Relaxed structures from a DFT study of interstitial H near the interface of HfO2/SiO2 on Si(001)

They can include metastable forms and reference structures, such as a clean host or a free molecule. Learned potentials proposed many of the starting structures, and made any amorphous part.

A periodic cell (H5Hf33O130Si122, charge -1), relaxed in r2SCAN:
290
Lattice="10.8885 0 0 0 10.8885 0 1.0762 -0.3654 37.9438" pbc="T T T"
O 2.869 2.752 0.13
O 8.334 8.132 0.179
Si 9.479 9.288 0.245
Si 4.05 3.876 0.272
Si 1.609 1.754 0.416
Si 2.023 7.071 0.365
Si 4.121 9.41 0.409
Si 7.217 6.992 0.487
Si 7.529 1.819 0.559
Si 9.202 3.603 0.594
Si 0.263 8.175 1.532
Si 2.848 0.076 1.61
Si 5.695 2.809 1.643
Si 8.51 0.045 1.703
Si 3.053 5.49 1.709
Si 5.655 8.222 1.735
Si 0.123 2.795 1.848
Si 8.331 5.411 1.789
Si 4.295 1.407 2.971
Si 9.807 6.824 2.992
Si 1.55 9.558 2.996
Si 7.058 9.602 3.039
Si 1.585 4.189 3.064
Si 4.366 6.831 3.122
Si 9.806 1.323 3.187
Si 6.949 4.131 3.153
Si 5.657 0.06 4.38
Si 8.374 2.737 4.438
Si 2.954 2.772 4.373
Si 0.242 5.524 4.437
Si 2.939 8.219 4.385
Si 8.429 8.2 4.367
Si 0.281 -0.018 4.492
Si 5.671 5.499 4.531
Si 1.633 1.408 5.788
Si 7.007 1.396 5.784
Si 4.277 4.116 5.803
Si 9.761 4.125 5.774
Si 1.596 6.878 5.786
Si 7.084 6.871 5.805
Si 9.759 9.534 5.798
Si 4.313 9.577 5.763
Si 8.388 0.034 7.124
Si 0.244 2.767 7.137
Si 5.665 2.767 7.142
Si 2.94 5.508 7.144
Si 5.692 8.229 7.142
Si 2.982 0.057 7.159
Si 8.424 5.488 7.164
Si 0.236 8.199 7.165
Si 4.343 1.418 8.531
Si 9.748 1.399 8.485
Si 7.029 4.122 8.5
Si 1.591 4.153 8.506
Si 9.776 6.849 8.54
Si 4.324 6.852 8.502
Si 1.603 9.571 8.503
Si 7.054 9.585 8.52
Si 11.094 0.02 9.84
Si 5.712 0.061 9.886
Si 2.985 2.82 9.853
Si 8.38 2.752 9.858
Si 5.687 5.492 9.869
Si 11.132 5.495 9.897
Si 2.982 8.229 9.869
Si 8.408 8.22 9.891
Si 1.6 1.411 11.098
Si 9.714 4.137 11.202
Si 1.611 6.884 11.237
Si 7.03 6.861 11.238
Si 4.371 9.581 11.235
Si 7.059 1.398 11.289
Si 4.349 4.158 11.278
Si 9.755 9.573 11.286
Si 11.094 2.71 12.43
Si 2.962 0.1 12.467
Si 8.388 5.52 12.601
Si 3.008 5.586 12.61
Si 5.723 8.224 12.65
Si 11.157 8.232 12.636
Si 8.371 0.004 12.696
Si 5.71 2.775 12.654
Si 1.565 4.111 13.691
Si 4.32 1.363 13.932
Si 9.82 1.376 13.917
Si 1.688 9.638 13.882
Si 7.045 4.166 14.026
Si 9.781 6.865 13.988
Si 4.292 6.98 14.075
Si 7.06 9.525 14.165
Si 2.665 2.596 15.04
Si 10.978 5.21 15.101
Si 0.548 0.273 15.24
Si 8.751 3.003 15.176
Si 5.173 10.473 15.239
Si 5.871 5.79 15.319
Si 3.38 8.843 15.313
O 1.574 1.507 15.547
Si 8.268 7.88 15.51
O 9.876 4.103 15.681
O 7.071 6.8 15.773
H 0.886 5.783 16.2
H 0.706 8.325 16.152
O 3.059 3.409 16.392
O 8.178 2.221 16.493
H 5.478 0.04 16.625
O 5.144 5.388 16.723
O 11.162 10.512 16.693
O 2.795 8.818 16.84
O 8.872 8.123 17.02
Si 1.186 9.22 17.349
Si 2.574 3.371 17.938
O 6.46 3.51 17.933
Si 7.868 2.711 18.001
O 10.023 5.939 18.004
O 1.061 3.993 18.091
Si 5.302 4.621 18.125
Si 9.773 7.534 18.254
O 11.147 8.33 18.435
O 2.632 1.864 18.479
O 9.213 3.491 18.501
O 3.82 4.176 18.645
Si 10.492 4.517 18.64
O 1.867 10.19 18.624
O 7.506 1.464 18.941
O 5.926 5.557 19.298
Si 1.999 0.68 19.386
O 8.923 7.691 19.68
O 11.423 1.295 19.835
O 6.671 10.055 19.975
Si 7.537 0.529 20.241
O 10.699 4.751 20.224
O 9.117 0.223 20.494
O 2.879 0.579 20.772
Si 6.358 5.159 20.806
Si 10.405 1.02 21.021
O 7.801 4.504 21.09
Si 9.146 7.963 21.257
Hf 5.974 8.766 21.27
O 5.252 4.127 21.434
O 6.343 6.624 21.526
O 7.037 1.221 21.61
O 3.226 5.75 21.658
O 10.286 8.944 21.669
Hf 9.69 4.446 21.814
O 10.026 2.396 21.89
O 4.132 8.214 21.907
O 2.797 3.143 22.125
O 9.291 6.555 22.119
O 1.524 7.693 22.145
O 7.795 8.532 22.081
Si 3.851 4.349 22.171
O 11.107 0.282 22.296
Si 2.985 7.173 22.369
O 5.4 10.233 22.548
Hf 3.078 1.026 22.656
O 11.257 4.798 23.146
Hf 0.682 9.232 23.119
Hf 7.534 6.608 23.345
O 2.586 9.963 23.264
Hf 6.545 0.831 23.487
O 4.836 1.894 23.534
O 1.584 1.808 23.727
O 3.809 4.563 23.836
O 6.431 4.969 23.828
Hf 10.423 1.532 23.917
O 8.388 1.959 23.993
O 8.825 4.843 23.97
O 3.307 7.18 24.047
O 5.84 7.576 24.072
Hf 4.417 9.182 24.113
Hf 1.815 3.813 24.163
Hf 10.396 6.028 24.715
O 11.437 7.824 24.66
O 10.619 10.6 24.715
O 8.694 7.439 24.791
O 6.207 10.127 24.866
Hf 7.475 3.578 25.009
Hf 4.999 5.889 24.988
O 3.708 0.284 25.099
O 10.973 3.04 25.249
O 6.536 1.653 25.505
O 1.339 5.463 25.461
Hf 4.493 2.161 25.67
O 2.684 3.001 25.898
O 5.551 3.978 25.947
Hf 2.125 7.299 26.004
O 3.686 8.74 26.027
O 6.668 6.253 26.329
O 3.721 5.994 26.511
O 8.588 9.759 26.511
O 9.763 5.986 26.601
Hf 6.808 -0.251 26.722
Hf 8.271 7.569 26.776
Hf 10.509 10.413 26.772
O 1.441 0.759 26.859
O 7.964 3.736 26.906
O 1.257 9.107 26.87
Hf 3.008 10.45 26.907
O 9.907 1.438 27.04
Hf 0.918 2.7 27.145
O 4.66 0.912 27.358
O 6.469 8.823 27.548
Hf 6.481 4.901 27.891
O 9.945 7.93 28.019
O 1.908 6.886 28.069
O 7.237 1.126 28.168
O 10.364 3.9 28.196
O 2.211 3.782 28.321
Hf 8.852 2.482 28.37
O 4.871 3.688 28.498
Hf 3.356 5.462 28.497
O 8 6.152 28.55
Hf 9.935 5.843 28.737
O 5.196 6.398 28.845
O 2.755 9.691 28.877
O 10.597 10.321 28.866
Hf 11.696 8.5 28.97
Hf 5.566 1.87 29.185
O 0.901 1.857 29.358
O 7.274 3.453 29.401
Hf 5.744 8.332 29.38
O 5.382 10.484 29.659
O 3.701 1.497 29.902
O 11.04 6.927 30.113
Hf 2.334 2.963 30.198
O 9.248 1.861 30.268
O 2.869 5.111 30.386
O 7.36 8.211 30.363
Hf 3.579 10.355 30.523
Hf 10.874 0.477 30.577
O 9.519 4.644 30.742
O 4.394 8.469 30.896
O 0.898 9.351 30.882
O 5.832 2.484 31.235
Hf 7.903 3.23 31.385
O 1.92 0.844 31.611
O 1.038 3.673 31.662
Si 7.693 8.401 31.933
Si 10.559 4.49 31.959
O 3.489 3.377 32.069
O 7.058 4.917 32.077
Hf 11.146 7.855 32.129
O 9.153 7.838 32.196
O 9.864 0.087 32.28
O 2.378 7.203 32.257
O 7.445 9.946 32.321
Si 4.814 2.588 32.509
Hf 2.494 5.174 32.461
O 7.792 1.703 32.634
O 11.218 5.803 32.619
O 3.189 9.828 32.704
O 6.488 7.582 32.752
Si 8.393 0.243 32.926
O 4.237 1.109 32.889
O 4.712 5.936 32.95
Si 2.724 0.466 32.997
Hf 4.041 7.944 32.95
O 9.747 3.585 33.072
Si 6.363 5.93 33.092
O 5.429 3.304 33.841
O 11.184 8.714 33.919
O 1.911 0.774 34.324
O 2.422 5.203 34.427
O 7.177 5.835 34.507
O 8.25 0.067 34.552
Si 9.971 3.44 34.729
O 3.402 7.623 34.813
O 11.496 2.882 35.072
O 9.248 7.47 35.236
O 3.476 2.541 35.327
O 8.775 2.515 35.261
O 9.627 4.916 35.282
Si 1.946 1.957 35.445
Si 5.104 2.798 35.372
Si 2.431 6.46 35.441
Si 10.745 8.143 35.355
O 6.187 1.57 35.528
Si 8.476 6.064 35.471
Si 7.801 1.244 35.563
O 11.811 6.985 35.732
O 5.438 3.817 36.604
O 10.804 9.237 36.587
O 1.863 1.277 36.914
O 2.869 5.907 36.907
O 7.862 6.008 36.975
O 8.155 0.791 37.064
H 5.844 9.618 37.142
H 10.765 3.663 37.21
O 4.117 7.908 37.869

A periodic cell (H5Hf33O130Si122, charge -1), relaxed in r2SCAN:
290
Lattice="10.8885 0 0 0 10.8885 0 1.0762 -0.3654 37.9438" pbc="T T T"
O 2.866 2.729 0.128
O 8.33 8.11 0.176
Si 9.473 9.268 0.239
Si 4.045 3.856 0.268
Si 1.605 1.732 0.406
Si 2.016 7.046 0.356
Si 4.117 9.384 0.389
Si 7.524 1.796 0.547
Si 7.211 6.97 0.477
Si 9.197 3.576 0.581
Si 0.257 8.15 1.516
Si 2.844 0.049 1.588
Si 5.69 2.783 1.629
Si 8.502 0.021 1.691
Si 3.044 5.465 1.7
Si 5.647 8.198 1.72
Si 0.115 2.768 1.837
Si 8.324 5.383 1.771
Si 4.288 1.377 2.949
Si 1.577 4.16 3.049
Si 9.801 6.794 2.969
Si 1.547 9.53 2.973
Si 7.051 9.574 3.02
Si 6.944 4.104 3.134
Si 4.359 6.805 3.105
Si 9.8 1.294 3.173
Si 2.946 2.739 4.349
Si 8.421 8.166 4.339
Si 5.647 0.028 4.356
Si 8.365 2.706 4.417
Si 0.231 5.493 4.414
Si 2.929 8.19 4.361
Si 5.664 5.468 4.508
Si 0.276 10.836 4.468
Si 9.751 4.093 5.747
Si 4.304 9.544 5.735
Si 1.626 1.372 5.761
Si 6.997 1.362 5.757
Si 4.268 4.081 5.774
Si 1.585 6.847 5.756
Si 7.077 6.837 5.776
Si 9.753 9.495 5.766
Si 2.973 0.02 7.132
Si 8.381 -0.006 7.083
Si 0.233 2.729 7.102
Si 5.652 2.729 7.112
Si 2.927 5.473 7.106
Si 8.411 5.451 7.135
Si 0.224 8.16 7.137
Si 5.683 8.193 7.107
Si 9.736 1.358 8.442
Si 4.333 1.379 8.502
Si 1.581 4.114 8.464
Si 7.017 4.083 8.466
Si 4.313 6.813 8.459
Si 9.765 6.805 8.511
Si 1.59 9.531 8.469
Si 7.049 9.546 8.476
Si 5.716 0.023 9.843
Si 11.082 -0.015 9.799
Si 8.365 2.702 9.814
Si 2.972 2.785 9.814
Si 5.665 5.447 9.826
Si 2.971 8.184 9.824
Si 11.116 5.436 9.859
Si 8.393 8.179 9.85
Si 1.578 1.385 11.058
Si 4.336 4.11 11.244
Si 9.702 4.066 11.164
Si 1.607 6.821 11.18
Si 7.009 6.812 11.182
Si 4.371 9.538 11.172
Si 9.736 9.544 11.235
Si 7.05 1.36 11.258
Si 2.991 0.096 12.384
Si 11.072 2.65 12.429
Si 8.358 5.447 12.526
Si 11.139 8.174 12.541
Si 5.698 2.733 12.626
Si 2.977 5.515 12.576
Si 5.703 8.175 12.589
Si 8.363 -0.031 12.664
Si 1.534 4.056 13.695
Si 1.704 9.6 13.719
Si 4.297 1.339 13.917
Si 9.809 1.311 13.941
Si 9.747 6.806 13.859
Si 7.038 4.115 13.996
Si 4.279 6.909 14.011
Si 7.042 9.471 14.089
Si 2.628 2.544 15.062
Si 10.947 5.217 15.059
Si 0.603 0.156 15.165
Si 8.749 2.978 15.185
Si 3.36 8.796 15.17
Si 5.16 10.418 15.172
Si 5.862 5.75 15.283
Si 8.271 7.827 15.389
O 1.593 1.39 15.581
O 9.858 4.106 15.645
O 7.052 6.78 15.675
H 0.831 5.869 16.135
O 2.999 3.393 16.395
O 8.178 2.245 16.524
O 11.299 10.198 16.545
H 5.434 -0.065 16.581
O 5.157 5.394 16.708
O 2.671 8.727 16.667
O 8.98 8.073 16.795
Si 1.398 9.317 17.525
Si 2.516 3.481 17.946
O 6.416 3.498 17.942
Si 7.873 2.78 18.026
O 9.997 6.118 18.003
O 1.018 4.115 18.067
Si 5.297 4.65 18.129
O 0.595 8.076 18.128
Si 9.805 7.855 18.268
O 9.179 3.637 18.474
O 2.595 1.989 18.551
O 3.786 4.276 18.617
Si 10.443 4.716 18.614
H 9.576 9.307 18.596
O 2.025 10.296 18.666
O 7.573 1.531 18.989
O 5.942 5.565 19.307
Si 2.044 0.802 19.48
O 8.989 7.486 19.798
O 11.408 1.254 19.854
O 6.687 10.101 20.009
O 10.693 4.814 20.218
Si 7.537 0.585 20.283
O 9.097 0.27 20.614
O 2.916 0.652 20.836
Si 6.371 5.181 20.822
Si 10.412 1.044 21.079
O 7.817 4.547 21.141
Si 9.19 7.935 21.309
Hf 6.024 8.783 21.296
O 5.259 4.146 21.442
O 6.988 1.288 21.629
O 6.345 6.639 21.551
O 3.242 5.771 21.673
O 10.3 8.974 21.683
Hf 9.725 4.488 21.813
O 10.072 2.436 21.928
O 4.166 8.235 21.924
O 1.554 7.73 22.136
O 7.825 8.517 22.129
O 2.804 3.167 22.167
Si 3.864 4.37 22.194
O 11.143 0.313 22.335
O 9.371 6.578 22.269
Si 3.008 7.198 22.377
O 5.441 10.242 22.575
Hf 3.094 1.054 22.752
Hf 0.697 9.251 23.131
O 11.274 4.814 23.168
O 2.607 9.975 23.278
Hf 7.544 6.609 23.371
Hf 6.553 0.857 23.512
O 4.852 1.932 23.576
O 1.594 1.837 23.782
O 3.82 4.591 23.859
O 6.433 4.974 23.853
Hf 10.431 1.561 23.957
O 8.394 1.961 24.01
O 8.831 4.839 24.018
O 3.315 7.201 24.056
O 5.851 7.587 24.1
Hf 4.438 9.187 24.12
Hf 1.828 3.847 24.194
Hf 10.393 6.055 24.712
O 11.445 7.847 24.663
O 10.624 10.619 24.734
O 8.684 7.453 24.826
O 6.195 10.148 24.898
Hf 7.485 3.591 25.029
Hf 5.009 5.906 25.011
O 3.692 0.33 25.099
O 10.977 3.068 25.279
O 6.547 1.668 25.538
O 1.34 5.492 25.475
Hf 4.507 2.187 25.712
O 2.696 3.027 25.93
O 5.56 3.999 25.976
Hf 2.127 7.321 26.011
O 3.689 8.766 26.032
O 6.669 6.265 26.356
O 3.721 6.015 26.525
O 8.588 9.769 26.532
O 9.776 6.007 26.616
Hf 6.808 -0.241 26.746
Hf 8.272 7.58 26.8
Hf 10.506 10.423 26.784
O 1.438 0.774 26.872
O 7.97 3.748 26.929
O 1.257 9.12 26.879
Hf 3.007 10.469 26.909
O 9.904 1.449 27.048
Hf 0.92 2.713 27.163
O 4.666 0.908 27.373
O 6.467 8.83 27.566
Hf 6.483 4.906 27.91
O 9.946 7.946 28.042
O 1.912 6.903 28.081
O 7.241 1.131 28.195
O 10.367 3.907 28.213
O 2.208 3.8 28.339
Hf 8.854 2.491 28.383
O 4.87 3.684 28.509
Hf 3.354 5.478 28.505
O 8.006 6.154 28.569
Hf 9.941 5.852 28.742
O 5.196 6.4 28.861
O 2.757 9.704 28.879
O 10.601 10.335 28.879
Hf 11.699 8.51 28.979
Hf 5.57 1.873 29.205
O 0.906 1.866 29.368
O 7.273 3.456 29.419
Hf 5.739 8.336 29.39
O 5.382 10.486 29.678
O 3.702 1.501 29.914
O 11.047 6.932 30.124
Hf 2.341 2.971 30.205
O 9.254 1.87 30.284
O 2.877 5.121 30.397
O 7.358 8.207 30.369
Hf 3.575 10.359 30.529
Hf 10.877 0.487 30.586
O 9.517 4.65 30.753
O 4.385 8.469 30.904
O 0.905 9.357 30.891
O 5.833 2.484 31.249
Hf 7.907 3.233 31.395
O 1.922 0.847 31.62
O 1.039 3.679 31.667
Si 7.69 8.402 31.936
Si 10.558 4.493 31.965
O 3.488 3.379 32.077
O 7.053 4.92 32.078
Hf 11.144 7.857 32.128
O 9.151 7.841 32.204
O 9.863 0.084 32.285
O 2.373 7.207 32.267
O 7.44 9.948 32.317
Si 4.812 2.589 32.517
Hf 2.492 5.178 32.462
O 7.793 1.703 32.644
O 11.214 5.806 32.63
O 3.191 9.83 32.715
O 6.484 7.584 32.758
Si 8.391 0.24 32.924
O 4.235 1.113 32.904
Si 2.724 0.466 33.003
O 4.708 5.938 32.952
Hf 4.037 7.947 32.956
O 9.746 3.582 33.075
Si 6.358 5.932 33.091
O 5.428 3.307 33.848
O 11.184 8.711 33.923
O 1.905 0.769 34.327
O 2.418 5.192 34.428
O 8.245 0.055 34.55
O 7.172 5.83 34.505
Si 9.967 3.432 34.731
O 3.399 7.615 34.821
O 11.493 2.878 35.074
O 9.245 7.461 35.236
O 3.472 2.536 35.332
O 8.774 2.504 35.266
O 9.623 4.907 35.286
Si 1.942 1.953 35.444
Si 5.1 2.792 35.372
Si 2.426 6.45 35.439
Si 10.743 8.133 35.352
O 6.183 1.562 35.528
Si 8.471 6.056 35.466
Si 7.796 1.234 35.557
O 11.807 6.977 35.736
O 5.434 3.808 36.607
O 10.797 9.226 36.586
O 1.855 1.265 36.91
O 2.86 5.881 36.903
O 7.851 5.995 36.967
O 8.147 0.768 37.056
H 5.841 9.587 37.12
H 10.765 3.637 37.2
O 4.113 7.88 37.859

A periodic cell (H5Hf33O130Si122, charge -1), relaxed in r2SCAN:
290
Lattice="10.8885 0 0 0 10.8885 0 1.0762 -0.3654 37.9438" pbc="T T T"
O 2.868 2.735 0.129
O 8.33 8.122 0.179
Si 9.475 9.278 0.238
Si 4.045 3.863 0.27
Si 2.015 7.053 0.347
Si 1.603 1.742 0.403
Si 4.118 9.391 0.398
Si 7.525 1.808 0.543
Si 7.213 6.981 0.479
Si 9.199 3.588 0.584
Si 0.258 8.157 1.518
Si 2.842 0.057 1.593
Si 5.691 2.79 1.633
Si 8.5 0.03 1.692
Si 3.042 5.473 1.7
Si 5.648 8.204 1.728
Si 0.116 2.775 1.84
Si 8.325 5.394 1.776
Si 4.289 1.384 2.956
Si 9.803 6.803 2.977
Si 1.547 9.537 2.98
Si 7.053 9.583 3.029
Si 6.946 4.112 3.139
Si 1.579 4.167 3.056
Si 4.358 6.81 3.113
Si 9.799 1.302 3.178
Si 5.648 0.036 4.368
Si 2.949 2.745 4.36
Si 8.366 2.717 4.425
Si 0.233 5.501 4.425
Si 2.93 8.198 4.372
Si 8.424 8.175 4.352
Si 5.665 5.473 4.518
Si 0.275 10.843 4.476
Si 1.628 1.377 5.774
Si 6.999 1.374 5.769
Si 4.274 4.086 5.789
Si 9.754 4.1 5.761
Si 7.079 6.843 5.79
Si 1.588 6.854 5.771
Si 9.755 9.505 5.783
Si 4.305 9.55 5.75
Si 8.384 0.009 7.098
Si 0.236 2.736 7.118
Si 5.655 2.734 7.134
Si 2.935 5.479 7.12
Si 5.684 8.198 7.124
Si 2.973 0.025 7.152
Si 8.416 5.458 7.153
Si 0.227 8.167 7.156
Si 4.335 1.381 8.527
Si 9.742 1.367 8.466
Si 1.59 4.119 8.477
Si 7.024 4.088 8.488
Si 4.318 6.816 8.483
Si 9.767 6.816 8.535
Si 1.594 9.535 8.496
Si 7.049 9.56 8.487
Si 11.083 -0.01 9.828
Si 8.371 2.708 9.844
Si 2.972 2.79 9.837
Si 5.716 0.019 9.872
Si 11.132 5.444 9.874
Si 5.676 5.455 9.851
Si 2.976 8.185 9.856
Si 8.392 8.204 9.865
Si 1.58 1.388 11.088
Si 9.72 4.082 11.179
Si 1.614 6.821 11.218
Si 7.012 6.846 11.2
Si 4.377 9.531 11.216
Si 7.057 1.352 11.285
Si 4.346 4.111 11.262
Si 9.731 9.555 11.272
Si 2.994 0.093 12.416
Si 11.063 2.647 12.457
Si 8.387 5.497 12.515
Si 5.711 2.734 12.64
Si 3.003 5.518 12.608
Si 11.138 8.183 12.574
Si 8.361 -0.026 12.722
Si 5.699 8.165 12.658
Si 1.562 4.038 13.694
Si 1.696 9.603 13.757
Si 4.319 1.322 13.94
Si 7.081 4.155 13.932
Si 9.762 6.82 13.92
Si 9.782 1.348 13.997
Si 4.285 6.886 14.101
Si 7.031 9.472 14.169
Si 2.64 2.511 15.063
Si 11.005 5.211 15.062
Si 0.569 0.167 15.184
Si 8.729 3.064 15.217
Si 3.313 8.775 15.24
Si 5.128 10.405 15.25
Si 5.906 5.678 15.318
Si 8.255 7.812 15.47
O 1.602 1.364 15.597
O 9.925 4.115 15.658
O 7.061 6.745 15.769
H 0.917 5.856 16.129
O 3.025 3.345 16.396
O 7.982 2.519 16.488
H 5.399 -0.052 16.65
O 11.223 10.223 16.583
O 5.269 5.128 16.695
O 2.54 8.679 16.714
O 8.945 8.038 16.947
Si 1.295 9.328 17.561
O 10.007 5.796 17.916
H 7.954 0.893 18
O 6.203 3.039 18.022
Si 2.56 3.344 17.951
O 1.013 3.863 18.072
Si 5.33 4.363 18.124
Si 7.75 2.362 18.19
Si 9.83 7.388 18.16
O 11.269 8.139 18.173
O 2.727 1.833 18.503
O 9.163 3.309 18.542
O 3.77 4.208 18.634
Si 10.406 4.35 18.598
O 1.914 10.224 18.763
O 6.094 5.344 19.188
Si 2.11 0.76 19.527
O 9.093 7.607 19.616
O 0.664 1.385 19.926
O 7.354 2.038 19.897
O 6.645 10.186 19.987
O 9.238 0.286 20.184
O 10.66 4.723 20.158
Si 7.638 0.559 20.429
Si 6.328 5.274 20.77
O 2.987 0.601 20.875
Si 10.398 1.065 20.977
Si 9.295 7.955 21.186
O 5.27 4.219 21.437
O 7.783 4.868 21.369
O 6.188 6.789 21.362
Hf 6.029 8.983 21.4
O 10.392 9.018 21.482
O 3.26 5.832 21.655
Hf 9.74 4.474 21.802
O 9.963 2.424 21.851
O 4.138 8.365 21.911
O 7.895 8.459 21.947
O 7.553 0.459 22.057
O 1.554 7.763 22.124
O 2.877 3.182 22.184
Si 3.882 4.434 22.199
O 9.519 6.629 22.163
O 10.989 0.313 22.296
Si 3.024 7.269 22.344
O 5.176 10.492 22.643
Hf 3.222 1.056 22.784
O 11.284 4.786 23.111
Hf 7.566 6.584 23.142
Hf 0.658 9.289 23.081
O 2.522 10.021 23.331
Hf 6.572 0.824 23.705
O 1.583 1.821 23.69
O 4.953 2.061 23.656
O 6.431 5.052 23.826
Hf 10.406 1.576 23.889
O 3.811 4.68 23.853
O 8.844 4.861 23.934
O 5.871 7.661 23.935
O 3.319 7.273 24.033
O 8.374 2.074 24.057
Hf 4.382 9.234 24.124
Hf 1.846 3.827 24.156
Hf 10.39 6.084 24.637
O 11.411 7.885 24.623
O 10.58 -0.233 24.71
O 8.624 7.42 24.704
O 6.211 10.121 24.936
Hf 7.494 3.668 25.003
Hf 5.036 6.009 24.96
O 3.734 0.382 25.076
O 10.995 3.069 25.239
O 1.333 5.522 25.41
O 6.585 1.666 25.666
Hf 4.543 2.255 25.766
O 2.701 3.035 25.895
O 5.574 4.062 25.938
Hf 2.105 7.342 25.97
O 3.678 8.797 26.027
O 6.638 6.324 26.333
O 9.756 6.041 26.538
O 3.717 6.058 26.48
O 8.569 9.79 26.513
Hf 8.264 7.596 26.703
Hf 6.789 -0.227 26.821
O 1.428 0.798 26.837
O 1.244 9.149 26.846
Hf 10.489 10.452 26.755
O 7.972 3.794 26.914
Hf 2.997 10.503 26.89
O 9.901 1.48 27.054
Hf 0.905 2.735 27.127
O 4.667 0.897 27.388
O 6.464 8.821 27.572
Hf 6.469 4.933 27.872
O 1.882 6.913 28.039
O 9.947 7.967 27.979
O 10.37 3.949 28.18
O 7.264 1.127 28.261
O 2.212 3.81 28.302
Hf 8.851 2.536 28.374
O 4.874 3.653 28.427
Hf 3.325 5.502 28.452
O 7.999 6.188 28.514
Hf 9.93 5.9 28.69
O 5.178 6.391 28.843
O 2.741 9.73 28.848
Hf 11.683 8.543 28.947
O 10.588 10.357 28.859
Hf 5.573 1.891 29.213
O 0.909 1.887 29.344
O 7.261 3.493 29.407
Hf 5.739 8.322 29.387
O 5.375 10.478 29.665
O 3.705 1.516 29.917
O 11.02 6.974 30.093
Hf 2.34 2.994 30.18
O 9.266 1.919 30.273
O 2.879 5.14 30.358
O 7.351 8.2 30.376
Hf 3.565 10.364 30.506
Hf 10.874 0.515 30.565
O 9.507 4.682 30.732
O 4.368 8.472 30.885
O 0.91 9.385 30.866
O 5.828 2.52 31.244
Hf 7.906 3.271 31.381
O 1.914 0.873 31.609
O 1.036 3.711 31.634
Si 10.555 4.523 31.938
Si 7.685 8.426 31.938
O 3.483 3.41 32.06
O 7.054 4.954 32.076
Hf 11.14 7.89 32.109
O 9.148 7.873 32.209
O 9.858 0.104 32.261
O 2.368 7.236 32.251
O 7.434 9.977 32.299
Hf 2.487 5.209 32.433
Si 4.805 2.623 32.511
O 7.795 1.733 32.623
O 11.213 5.837 32.598
O 3.197 9.859 32.697
O 6.479 7.616 32.769
Si 8.388 0.268 32.905
O 4.23 1.149 32.903
O 4.705 5.965 32.939
Hf 4.033 7.972 32.946
Si 2.722 0.495 32.988
O 9.754 3.612 33.059
Si 6.354 5.96 33.092
O 5.42 3.339 33.844
O 11.185 8.727 33.914
O 1.906 0.79 34.317
O 2.413 5.214 34.401
O 8.246 0.083 34.531
O 7.166 5.853 34.507
Si 9.971 3.457 34.714
O 3.392 7.634 34.809
O 11.494 2.899 35.067
O 8.777 2.529 35.248
O 9.242 7.482 35.234
O 3.471 2.557 35.332
O 9.623 4.929 35.275
Si 10.743 8.149 35.343
Si 1.942 1.971 35.437
Si 5.099 2.814 35.367
Si 2.423 6.464 35.423
Si 7.8 1.259 35.544
O 6.187 1.588 35.515
Si 8.47 6.075 35.463
O 11.804 6.989 35.725
O 5.433 3.821 36.61
O 10.8 9.236 36.585
O 1.855 1.282 36.904
O 2.861 5.896 36.887
O 8.153 0.795 37.043
O 7.856 6.007 36.967
H 5.846 9.597 37.132
H 10.768 3.651 37.203
O 4.117 7.887 37.861
